Relaxed surfaces of CuAlTeS (I212121)

Miller indices refer to the conventional cell with roughly a = 5.6 Å, b = 5.6 Å, c = 11.2 Å. A slab's termination, or an adsorbate's site, needn't be the most stable one. Unless it was free, the lattice is the bulk crystal's, which may come from another functional.

A (011) slab (6 Al, 6 Cu, 6 S and 6 Te atoms), relaxed in r2SCAN+rVV10 with the first 10 atoms held:
24
Lattice="5.6561 0 0 2.8281 6.2566 0 0 0 28.5863" pbc="T T F"
Cu 5.656 0.924 11.357
S 1.414 2.596 12.18
Al 5.656 4.302 12.818
Te 4.319 0.075 13.375
Al 2.828 2.104 13.933
S 4.242 3.81 14.571
Cu 2.828 5.482 15.394
Te 1.337 1.356 15.9
Cu 5.656 3.486 16.407
S 7.07 5.159 17.229
S 1.388 0.198 7.416
Te 7.195 3.904 7.946
Al 6.091 1.722 8.65
Al 5.722 5.809 8.897
S 4.128 1.368 9.698
Cu 2.523 3.039 10.161
Te 4.168 5.004 10.837
Al 2.878 0.628 17.836
Te 4.291 2.72 18.474
Al 2.657 4.678 19.13
S 1.319 0.205 19.484
Cu 6.247 2.329 20.025
Cu 5.633 5.308 20.527
Te 7.425 4.011 21.472

A (012) slab (12 Al, 12 Cu, 12 S and 12 Te atoms), relaxed in r2SCAN+rVV10:
48
Lattice="5.6561 0 0 0 15.8989 0 0 0 24.5885" pbc="T T F"
Te 1.388 3.997 6.926
Te 1.481 11.862 6.925
S 1.359 8.136 7.183
S 1.428 0.255 7.547
Cu 0.649 14.063 7.768
Al 0.595 6.266 7.903
Cu 0.204 9.923 7.963
Al 0.441 2.075 8.388
Cu 2.613 8.102 9.073
Al 2.619 11.803 9.191
Al 2.871 0.056 9.269
S 4.055 2.063 9.338
Cu 2.467 3.801 9.282
Te 4.092 5.948 9.297
S 4.087 9.976 9.349
Te 4.29 13.838 9.295
Cu 5.646 2.182 11.012
Al 5.569 10.143 11.086
S 1.362 11.921 11.186
Te 1.305 0.003 11.337
S 1.279 4.139 11.293
Te 1.415 8.003 11.359
Al 5.502 5.957 11.467
Cu 5.545 13.73 11.527
Al 2.674 4.127 13.121
Cu 2.716 12.253 13.061
Te 4.243 2.081 13.229
S 4.107 5.945 13.295
Te 4.134 10.081 13.252
S 4.19 14.062 13.402
Al 2.741 15.839 13.503
Cu 2.818 7.902 13.576
S 1.259 0.108 15.239
Te 1.264 4.136 15.291
Cu 5.295 6.283 15.306
S 1.227 8.021 15.251
Al 0.043 10.028 15.319
Te 1.462 12.145 15.294
Al 5.447 14.18 15.397
Cu 5.441 1.982 15.516
Al 3.269 8.009 16.2
Cu 3.032 0.161 16.625
Al 3.423 3.818 16.685
Cu 3.477 11.92 16.821
S 4.256 9.829 17.042
S 4.187 1.948 17.406
Te 4.216 6.087 17.662
Te 4.31 14.121 17.664

A (110) slab (6 Al, 6 Cu, 6 S and 6 Te atoms), relaxed in r2SCAN+rVV10 with the first 8 atoms held:
24
Lattice="6.8661 0 0 -2.2014 6.5036 0 0 0 24.3715" pbc="T T F"
S 2.946 4.107 11.132
S 0.552 0.769 11.237
Cu 0.839 3.09 11.185
Al 3.08 6.408 11.185
Te -0.551 4.018 13.131
Al 1.582 0.092 13.185
Te 4.046 0.854 13.24
Cu 3.823 3.41 13.185
S 0.674 0.768 6.982
S 2.951 3.937 7.337
Cu 3.539 6.155 7.654
Al 1.069 2.754 7.768
Cu 1.408 0.375 9.095
Te 3.989 0.774 9.117
Al 4 3.348 9.235
Te -0.452 4.228 9.191
S 0.553 0.898 15.058
Al 0.774 3.205 15.24
S 2.88 4.11 15.169
Cu 5.145 0.231 15.49
Al 4.291 2.811 16.376
Cu -0.264 6.407 16.477
Te -0.5 4.019 17.331
Te 3.959 0.715 17.701

A (101) slab (6 Al, 6 Cu, 6 S and 6 Te atoms), relaxed in r2SCAN+rVV10 with the first 10 atoms held:
24
Lattice="5.6626 0 0 -2.8313 6.2552 0 0 0 28.9576" pbc="T T F"
Cu 1.416 3.978 11.738
Te 2.831 1.884 12.175
Al -1.416 6.076 12.801
S -0.075 4.337 13.505
Al 4.247 2.599 14.209
Te 0 0.536 14.834
Cu 1.416 4.696 15.272
S 2.906 3.059 16.027
Cu 1.416 1.421 16.783
Te 0 5.582 17.22
Te 2.914 4.515 6.934
Al 1.989 2.634 8.315
S 2.845 0.601 8.499
Al -1.477 5.246 9.059
Te -0.036 3.148 9.774
Cu 4.303 0.995 10.259
S 2.915 5.6 10.978
Al -1.498 3.587 17.888
S -0.128 1.817 18.444
Al 4.237 0.1 19.279
Cu 1.614 1.765 19.809
Te 2.691 4.184 19.984
Cu -1.139 5.582 20.71
S 3.168 0.795 21.094

A (001) slab (6 Al, 6 Cu, 6 S and 6 Te atoms), relaxed in r2SCAN+rVV10:
24
Lattice="5.6561 0 0 0 5.6626 0 0 0 30.998" pbc="T T F"
Te 3.939 0.178 6.852
Al 3.131 4.79 8.899
Cu 4.953 1.008 8.992
S 4.172 2.988 9.925
S 1.246 5.625 9.908
Cu 2.873 1.287 10.948
Al 0.002 4.191 11.182
Te 1.526 2.748 12.68
Te 4.166 5.615 12.736
Al 0 1.397 14.266
Cu 2.793 4.2 14.376
S 1.414 0.047 15.499
S 4.242 2.745 15.499
Cu 0.035 4.2 16.622
Al 2.828 1.397 16.732
Te 1.302 2.748 18.318
Te 4.318 5.615 18.263
Al 2.826 4.191 19.816
Cu 5.612 1.287 20.05
S 4.312 2.988 21.073
S 1.582 5.625 21.09
Cu 3.531 1.008 22.006
Al 5.353 4.79 22.099
Te 4.545 0.178 24.146

A (011) slab (8 Al, 8 Cu, 8 S and 8 Te atoms), relaxed in r2SCAN+rVV10 with the first 11 atoms held:
32
Lattice="5.6561 0 0 2.8281 6.2566 0 0 0 33.6359" pbc="T T F"
Te 4.319 0.075 13.375
Al 2.828 2.104 13.933
S 4.242 3.81 14.571
Cu 2.828 5.482 15.394
Te 1.337 1.356 15.9
Cu 5.656 3.486 16.407
S 7.07 5.159 17.229
Al 2.828 0.608 17.867
Te 4.319 2.637 18.425
Al 2.828 4.667 18.983
S 1.414 0.116 19.621
S 1.39 0.186 7.403
Te 7.196 3.884 7.93
Al 6.102 1.7 8.659
Al 5.73 5.795 8.875
S 4.124 1.352 9.692
Cu 2.49 3.007 10.156
Te 4.16 4.978 10.804
Cu 5.717 0.905 11.3
S 1.392 2.626 12.193
Al 5.618 4.323 12.813
Cu 5.672 1.792 20.446
Te 6.996 3.937 20.949
Cu 5.59 6.027 21.491
S 4.243 1.411 22.253
Al 2.874 3.137 22.861
Te 4.274 5.228 23.545
Al 5.469 0.942 24.17
S 1.315 2.715 24.513
Cu 6.247 4.835 25.075
Cu 2.8 1.559 25.557
Te 4.591 0.272 26.516
